Relaxed surfaces of SrCa5O6 (C2/m)

Miller indices refer to the conventional cell with roughly a = 5.8 Å, b = 10.1 Å, c = 5.8 Å, beta = 109.5°. A slab's termination, or an adsorbate's site, needn't be the most stable one. Unless it was free, the lattice is the bulk crystal's, which may come from another functional.

A (131) slab (25 Ca, 30 O and 5 Sr atoms), relaxed in LDA:
60
Lattice="7.543 0 0 -3.0127 9.0562 0 0 0 25.0717" pbc="T T F"
Sr 0.013 7.543 7.64
Ca 7.527 0.001 7.823
O 2.243 0.817 7.839
Ca 4.528 1.533 7.827
O 6.778 2.265 7.77
Ca 1.53 3.022 7.82
Ca 6.027 4.508 7.829
O 0.771 5.21 7.848
Ca 3.051 6.013 7.835
O 5.232 6.759 7.831
O 2.331 8.336 7.846
O 3.797 3.764 7.865
Ca 2.283 0.739 10.145
O 4.479 1.484 10.133
O -1.525 4.586 10.149
Ca 0.755 5.292 10.14
O 3.015 6.035 10.085
Ca -2.237 6.794 10.141
O 0.025 7.535 10.142
Ca 2.259 8.293 10.137
O 4.548 8.985 10.145
Sr -0.738 2.262 10.176
O 1.579 3.051 10.158
Ca 3.772 3.767 10.16
O 2.255 0.754 12.456
Ca 4.535 1.505 12.536
Ca 1.522 3.018 12.537
O 3.806 3.701 12.547
O 0.702 5.249 12.524
Sr 3.029 6.033 12.536
O -2.187 6.818 12.548
Ca 0.003 7.538 12.51
O 2.252 8.365 12.524
Ca -3.007 9.049 12.535
O -0.727 2.257 12.615
Ca -1.488 4.529 12.562
Sr 2.266 0.749 14.896
O 4.592 1.527 14.939
Ca -0.755 2.272 14.927
O 1.51 3.081 14.927
Ca 3.799 3.774 14.935
O 6.034 4.531 14.93
Ca 0.752 5.273 14.93
Ca -2.24 6.775 14.932
O 0.04 7.481 14.923
Ca 2.287 8.3 14.912
O 4.479 9.015 14.914
O 3.043 6.032 14.987
Ca 4.543 1.478 17.245
O -0.715 2.194 17.233
Ca 1.544 3.009 17.248
O 3.727 3.731 17.226
O 0.826 5.307 17.241
Ca 3.007 6.054 17.237
O -2.255 6.857 17.224
Ca 0.031 7.559 17.242
O 2.261 8.303 17.207
O 2.292 0.745 17.301
Ca 4.529 9.045 17.252
Sr -1.497 4.524 17.431

A (10-1) slab (25 Ca, 30 O and 5 Sr atoms), relaxed in LDA:
60
Lattice="6.7455 0 0 0 10.1258 0 0 0 25.086" pbc="T T F"
Sr 5.054 5.063 7.652
O 3.385 0 7.772
Ca 1.674 1.69 7.826
Ca 5.066 1.665 7.83
O 0.037 3.329 7.837
Ca 1.681 5.063 7.846
O 0.037 6.797 7.837
Ca 1.674 8.436 7.826
Ca 5.066 8.461 7.83
O 6.732 0 7.876
O 3.328 3.322 7.856
O 3.328 6.803 7.856
O 5.093 1.734 10.138
Ca 3.38 3.383 10.147
Ca 6.73 3.372 10.15
O 1.689 5.063 10.084
Ca 3.38 6.743 10.147
Ca 6.73 6.754 10.15
O 5.093 8.392 10.138
Sr 3.363 0 10.18
Ca 6.743 0 10.166
O 1.641 1.74 10.165
O 5.048 5.063 10.166
O 1.641 8.385 10.165
O 0.001 0 12.464
Ca 1.679 1.697 12.543
Ca 5.052 1.704 12.543
O 3.411 3.329 12.529
Sr 1.679 5.063 12.543
Ca 5.052 5.063 12.543
O 3.411 6.797 12.529
Ca 1.679 8.429 12.543
Ca 5.052 8.422 12.543
O 3.357 0 12.622
O 6.693 3.329 12.557
O 6.693 6.797 12.557
Ca 3.361 0 14.92
Sr 6.741 0 14.906
O 1.717 1.74 14.921
O 5.011 1.734 14.948
Ca 3.374 3.372 14.936
Ca 6.724 3.383 14.939
O 5.056 5.063 14.92
Ca 6.724 6.743 14.939
Ca 3.374 6.754 14.936
O 1.717 8.385 14.921
O 5.011 8.392 14.948
O 1.67 5.063 15.002
O 3.372 0 17.21
O 0.03 3.322 17.23
O 3.322 3.329 17.249
Ca 1.678 5.063 17.24
O 0.03 6.803 17.23
O 3.322 6.797 17.249
O 6.719 0 17.314
Ca 1.684 1.69 17.26
Ca 5.038 1.665 17.256
Ca 1.684 8.436 17.26
Ca 5.038 8.461 17.256
Sr 5.05 5.063 17.434
